Relaxed structures from a DFT study of the aqueous equilibrium [YF(H2O)7]²⁺ ⇌ [YF(OH)(H2O)6]⁺ + H⁺

They can include metastable forms and fragments. Learned potentials proposed many of the starting structures.

A dissolved species (1 F, 14 H, 7 O and 1 Y atoms, charge +2, singlet), relaxed in B3LYP-D4 in a continuum of water:
23
pbc="F F F"
Y 0.091 -0.094 -0.226
F 1.45 -0.904 -1.62
O 2.084 1.317 -0.074
O -1.707 -0.888 -1.655
O 1.109 -0.42 1.934
O -0.013 -2.517 0.089
O -1.824 -0.57 1.234
O -0.638 1.959 0.886
O -0.377 1.587 -1.916
H -0.623 1.964 1.857
H 2.03 -0.128 2.022
H -0.247 1.322 -2.841
H -1.755 -0.595 -2.579
H -1.71 -0.391 2.181
H 2.619 1.358 -0.882
H 0.757 -2.98 -0.278
H 0.103 2.425 -1.819
H 2.011 2.232 0.241
H -0.249 2.806 0.618
H -2.225 -1.452 1.185
H -0.143 -2.883 0.978
H -1.807 -1.853 -1.683
H 1.065 -1.297 2.348

A dissolved species (1 F, 12 H, 6 O and 1 Y atoms, charge +2, singlet), relaxed in B3LYP-D4 in a continuum of water:
20
pbc="F F F"
Y 0.499 -0.2 -0.039
F 2.499 -0.79 -0.051
O 0.3 0.363 -2.357
O -0.507 -1.704 1.512
O -1.775 0.601 -0.004
O 0.101 -2.239 -1.26
O 0.956 0.607 2.185
O 1.078 2.122 -0.261
H -1.201 -2.317 1.221
H 0.889 2.727 0.474
H -2.028 1.45 -0.4
H 0.219 0.948 2.718
H 0.268 -3.076 -0.797
H -0.09 1.204 -2.647
H -0.745 -1.432 2.412
H 0.94 2.636 -1.073
H 0.006 -0.302 -3
H -0.754 -2.354 -1.707
H 1.672 1.256 2.285
H -2.328 0.499 0.788

A dissolved species (1 F, 16 H, 8 O and 1 Y atoms, charge +2, singlet), relaxed in B3LYP-D4 in a continuum of water:
26
pbc="F F F"
Y -0.022 0.148 -0.113
F -0.232 1.873 -1.398
O -2.347 0.918 -0.074
O -1.598 -1.784 0.06
O -0.817 -0.262 2.204
O 1.102 -2.027 -0.513
O 0.287 2.19 1.209
O -0.487 -0.593 -2.403
O 2.15 0.708 -1.107
O 1.851 -0.303 1.484
H 2.726 -0.001 -1.435
H -1.57 -0.874 2.203
H -1.239 -2.607 -0.306
H 1.933 -2.081 -0.016
H 0.42 2.917 0.579
H -0.805 0.178 -2.901
H -2.834 0.934 0.764
H 2.638 0.256 1.392
H -2.368 1.827 -0.415
H -1.1 0.507 2.723
H -1.135 -1.298 -2.558
H 1.591 -0.244 2.417
H 1.02 2.246 1.841
H -2.474 -1.674 -0.343
H 1.325 -2.246 -1.431
H 1.986 1.293 -1.864

A dissolved species (1 F, 14 H, 7 O and 1 Y atoms, charge +2, singlet), relaxed in B3LYP-D4 in a continuum of water:
23
pbc="F F F"
Y 0.195 -0.136 0.151
F 1.769 -1.033 1.225
O -0.328 0.189 2.517
O 0.605 -2.174 -1.153
O -0.636 0.398 -2.065
O -1.96 1.057 0.297
O 2.148 0.461 -1.203
O -1.527 -1.764 0.58
O 0.763 2.176 0.501
H 0.445 0.075 3.092
H -0.753 1.013 2.805
H 0.314 -2.183 -2.079
H 1.525 -2.481 -1.17
H -0.273 -0.004 -2.869
H -1.594 0.465 -2.202
H -2.566 0.807 1.013
H -1.915 2.026 0.325
H 2.901 -0.149 -1.147
H 2.026 0.635 -2.15
H -2.045 -1.716 1.399
H -1.29 -2.697 0.463
H 1.686 2.427 0.336
H 0.511 2.606 1.334

A dissolved species with 12 outer waters (1 F, 38 H, 19 O and 1 Y atoms, charge +2, singlet), relaxed in B3LYP-D4 in a continuum of water:
59
pbc="F F F"
Y 0.496 -0.315 0.141
F 2.145 -1.575 0.916
O 0.845 0.58 2.399
O -0.221 -2.42 -0.902
O -0.732 0.305 -1.911
O -1.406 1.107 0.713
O 2.021 -0.516 -1.841
O -0.804 -1.606 1.706
O 1.8 1.638 -0.026
H 1.672 0.273 2.837
H 0.859 1.559 2.426
H -0.101 -2.425 -1.876
H 0.3 -3.182 -0.542
H -0.511 -0.29 -2.662
H -1.706 0.215 -1.777
H -1.737 0.982 1.632
H -1.343 2.081 0.541
H 2.896 -0.911 -1.604
H 2.213 0.356 -2.251
H -1.197 -1.025 2.395
H -1.581 -1.995 1.253
H 2.07 1.996 -0.902
H 1.619 2.387 0.586
O 2.279 2.145 -2.648
H 1.413 2.594 -2.793
H 2.961 2.702 -3.051
O 4.243 -1.662 -0.755
H 4.435 -2.565 -1.051
H 3.607 -1.763 -0.012
O -3.289 0.111 -0.992
H -2.835 0.592 -0.261
H -4.061 0.64 -1.24
O -2.914 -2.471 -0.059
H -3.174 -1.601 -0.438
H -2.054 -2.657 -0.494
O -0.326 2.964 -2.482
H -0.547 2.008 -2.358
H -0.861 3.264 -3.233
O 3.09 -0.749 3.279
H 3.937 -0.29 3.171
H 2.914 -1.17 2.407
O -4.264 -1.697 2.391
H -3.833 -2.073 1.596
H -5.134 -1.398 2.085
O -2.395 0.171 3.085
H -3.176 -0.417 2.93
H -2.424 0.442 4.014
O 0.268 -1.712 -3.518
H 0.406 -2.006 -4.43
H 1.133 -1.389 -3.178
O -1.096 3.724 0.045
H -1.866 4.313 0.043
H -0.843 3.59 -0.903
O 0.897 3.353 1.876
H 0.159 3.685 1.315
H 1.343 4.13 2.242
O 1.481 -4.13 0.346
H 1.098 -4.603 1.101
H 1.832 -3.291 0.718

A dissolved species with 12 outer waters (1 F, 40 H, 20 O and 1 Y atoms, charge +2, singlet), relaxed in B3LYP-D4 in a continuum of water:
62
pbc="F F F"
Y -0.358 -0.128 -0.202
F -1.023 1.409 -1.654
O -2.418 1.045 0.635
O -2.402 -1.402 -0.478
O -0.93 -1.106 1.918
O 0.436 -2.492 -0.214
O 0.277 2.023 0.884
O -0.333 -1.199 -2.58
O 1.724 0.371 -1.441
O 1.718 -0.387 1.213
H 2.261 -0.46 -1.466
H -1.862 -1.167 2.24
H -2.609 -1.932 -1.282
H 0.502 -2.743 0.721
H -0.164 2.789 0.445
H -0.354 -0.483 -3.256
H -2.589 1.26 1.584
H 2.344 0.356 1.094
H -2.544 1.874 0.151
H -0.379 -0.923 2.712
H -1.117 -1.763 -2.767
H 1.566 -0.429 2.182
H 1.25 2.18 0.778
H -3.145 -0.8 -0.32
H 1.368 -2.472 -0.55
H 1.562 0.604 -2.368
O 4.836 4.004 0.575
H 4.433 4.888 0.582
H 5.373 3.977 1.383
O 2.946 2.013 0.472
H 3.63 2.724 0.5
H 2.871 1.705 -0.45
O -2.849 1.558 3.298
H -3.433 2.294 3.536
H -1.931 1.841 3.536
O -0.208 2.129 3.578
H -0.001 2.172 2.609
H 0.121 2.955 3.962
O -0.693 -4.676 -1.555
H -0.286 -3.945 -1.036
H -1.047 -5.289 -0.893
O -2.432 -2.959 -2.686
H -1.912 -3.742 -2.368
H -3.034 -3.264 -3.38
O -3.42 -1.131 3.038
H -3.361 -0.166 3.223
H -4.149 -1.221 2.406
O 0.854 -0.35 3.836
H 0.546 0.578 3.973
H 1.075 -0.717 4.704
O 2.845 -2.111 -1.423
H 2.625 -2.46 -2.324
H 3.735 -2.423 -1.2
O -0.397 1.076 -4.169
H 0.482 1.435 -4.362
H -0.618 1.398 -3.261
O -0.942 3.88 -0.735
H -1.08 3.04 -1.234
H -1.83 4.177 -0.482
O 1.634 -2.805 -3.721
H 0.906 -2.233 -3.377
H 1.93 -2.374 -4.537

A dissolved species (1 F, 11 H, 6 O and 1 Y atoms, charge +1, singlet), relaxed in B3LYP-D4 in a continuum of water:
19
pbc="F F F"
Y -0.281 -0.135 -0.409
F -0.355 0.022 -2.516
O -1.135 2.15 -0.568
O 1.504 -1.462 0.54
O -2.222 -0.457 0.501
O -0.683 -2.45 -1.091
O 1.765 1.193 -0.802
O 0.237 0.876 1.786
H 1.294 -2.348 0.876
H -0.48 2.866 -0.598
H 2.107 1.717 -0.06
H -0.02 -2.87 -1.663
H -2.899 -0.977 0.046
H -0.379 1.565 2.083
H 1.787 1.786 -1.569
H -0.858 -3.093 -0.386
H -1.785 2.422 0.1
H 2.095 -1.063 1.198
H 0.307 0.257 2.531

A dissolved species (1 F, 13 H, 7 O and 1 Y atoms, charge +1, singlet), relaxed in B3LYP-D4 in a continuum of water:
22
pbc="F F F"
Y 0.326 -0.256 -0.036
F 1.87 -1.216 1.069
O 1.041 -0.548 -2.08
O -1.423 -0.931 1.568
O -0.878 1.877 -0.288
O 0.485 1.039 2.128
O -0.239 -2.686 -0.357
O 2.104 1.458 -0.287
O -1.834 -0.575 -1.314
H 1.951 -0.315 -2.308
H -2.324 -1.081 1.244
H -1.502 -0.287 2.289
H -1.586 1.939 -0.948
H -0.339 2.674 -0.407
H 1.348 0.966 2.563
H 0.284 1.988 2.112
H -0.15 -3.241 0.434
H 0.33 -3.102 -1.023
H 2.109 1.937 -1.131
H 2.168 2.142 0.398
H -1.791 -0.248 -2.227
H -1.948 -1.536 -1.398

A dissolved species (1 F, 9 H, 5 O and 1 Y atoms, charge +1, singlet), relaxed in B3LYP-D4 in a continuum of water:
16
pbc="F F F"
Y 0.041 0.153 -0.715
F 0.176 -0.957 -2.496
O 2.402 -0.112 -0.42
O -0.269 -1.948 0.475
O -2.335 0.115 -0.544
O 0.189 0.828 1.607
O 0.034 2.151 -1.337
H -0.028 3.088 -1.543
H -2.781 -0.528 0.031
H 2.856 -0.855 -0.849
H -0.043 0.228 2.334
H 0.149 -2.756 0.135
H -0.183 -1.995 1.44
H 2.775 -0.055 0.475
H -0.148 1.701 1.866
H -2.835 0.943 -0.46

A dissolved species (1 F, 7 H, 4 O and 1 Y atoms, charge +1, singlet), relaxed in B3LYP-D4 in a continuum of water:
13
pbc="F F F"
Y -0.011 -0.381 -0.464
F -0.752 -2.255 -0.988
O 1.069 0.655 -1.941
O 1.808 -1.382 0.683
O -0.244 0.752 1.608
O -2.095 0.658 -0.911
H 1.325 0.448 -2.849
H 0.496 0.824 2.233
H 1.656 -2.12 1.297
H -2.875 0.454 -0.368
H -0.753 1.574 1.692
H 2.506 -0.839 1.086
H -2.13 1.614 -1.077

A dissolved species with 12 outer waters (1 F, 37 H, 19 O and 1 Y atoms, charge +1, singlet), relaxed in B3LYP-D4 in a continuum of water:
58
pbc="F F F"
Y 0.412 -0.51 0.35
F 1.993 -1.492 1.531
O 1.156 -1.116 -1.702
O -1.106 -1.099 2.147
O -0.436 1.583 -0.431
O 0.651 1.089 2.274
O -0.087 -3.054 0.217
O 2.404 0.859 -0.141
O -1.819 -0.861 -0.715
H 2.122 -1.144 -1.748
H -1.824 -1.729 1.939
H -1.514 -0.353 2.654
H -1.397 1.753 -0.526
H 0.028 2.445 -0.532
H 1.151 0.652 3.006
H 1.161 1.904 2.061
H 0.599 -3.591 0.678
H -0.054 -3.326 -0.729
H 2.407 1.265 -1.038
H 2.546 1.616 0.466
H -1.827 -1.015 -1.699
H -2.301 -1.619 -0.319
O 1.008 3.888 -0.89
H 1.498 3.444 -1.627
H 0.606 4.687 -1.261
O 2.239 2.198 -2.595
H 1.602 1.635 -3.106
H 3.001 2.345 -3.176
O 0.47 0.423 -3.681
H 0.875 0.058 -4.482
H 0.757 -0.197 -2.925
O -1.863 1.16 3.458
H -0.997 1.423 3.08
H -2.545 1.646 2.935
O 1.99 -4.112 1.695
H 2.706 -4.5 1.17
H 2.164 -3.138 1.694
O 2.09 -0.514 3.98
H 2.195 -0.986 3.119
H 2.976 -0.19 4.204
O -3.84 2.392 1.981
H -3.752 3.356 1.953
H -3.662 2.092 1.057
O -1.793 -1.294 -3.387
H -1.252 -2.11 -3.297
H -1.134 -0.609 -3.634
O -0.002 -3.26 -2.54
H 0.556 -2.443 -2.297
H 0.582 -3.858 -3.03
O -3.19 1.479 -0.523
H -2.887 0.54 -0.598
H -3.715 1.658 -1.318
O -2.697 -2.986 0.842
H -1.794 -3.335 0.649
H -3.303 -3.741 0.842
O 2.212 3.165 1.423
H 1.829 3.653 0.657
H 2.806 3.773 1.886

A dissolved species with 12 outer waters (1 F, 39 H, 20 O and 1 Y atoms, charge +1, singlet), relaxed in B3LYP-D4 in a continuum of water:
61
pbc="F F F"
Y 0.2 0.378 0.591
F 0.678 0.373 2.765
O 0.793 1.245 -1.426
O -1.016 -1.465 1.678
O 1.327 -1.733 0.016
O 2.722 0.73 0.77
O -1.987 1.303 0.999
O 0.362 2.747 1.143
O -1.249 -0.665 -1.027
O -1.275 2.52 -2.535
H 1.493 1.911 -1.37
H -1.219 -1.334 2.615
H -1.803 -1.903 1.273
H 2.186 -1.551 -0.432
H 1.549 -2.324 0.783
H 3.044 0.213 1.542
H 3.144 0.312 -0.013
H -2.116 2.204 0.628
H -2.795 0.789 0.764
H 1.253 3.16 1.154
H -0.246 3.332 0.64
H -0.859 -1.35 -1.605
H -1.936 -0.205 -1.556
H -2.017 1.883 -2.517
H -0.496 2.019 -2.146
O -2.361 -3.728 -1.921
H -2.947 -3.486 -2.654
H -1.481 -3.364 -2.168
O 3.515 -0.814 -1.392
H 4.31 -1.315 -1.626
H 2.98 -0.713 -2.218
O 2.963 -0.832 3.087
H 2.073 -0.399 3.151
H 3.438 -0.603 3.899
O -3.373 0.63 -2.246
H -3.863 0.404 -1.419
H -3.811 0.142 -2.959
O 2.121 -3.244 2.126
H 1.394 -3.577 2.673
H 2.481 -2.468 2.619
O 1.556 -0.45 -3.226
H 1.623 -0.016 -4.089
H 1.216 0.256 -2.568
O 3.02 3.342 1.447
H 3.127 2.424 1.1
H 3.601 3.909 0.92
O 0.204 -2.691 -2.344
H 0.648 -1.982 -2.867
H 0.63 -2.61 -1.463
O -1.76 3.777 -0.225
H -1.636 3.441 -1.156
H -2.231 4.621 -0.281
O -3.177 -2.652 0.452
H -3.651 -3.352 0.926
H -2.901 -3.049 -0.416
O 1.938 2.447 4.008
H 2.386 2.893 3.266
H 1.435 1.725 3.572
O -4.201 -0.134 0.239
H -3.946 -1.087 0.333
H -5.052 -0.03 0.69
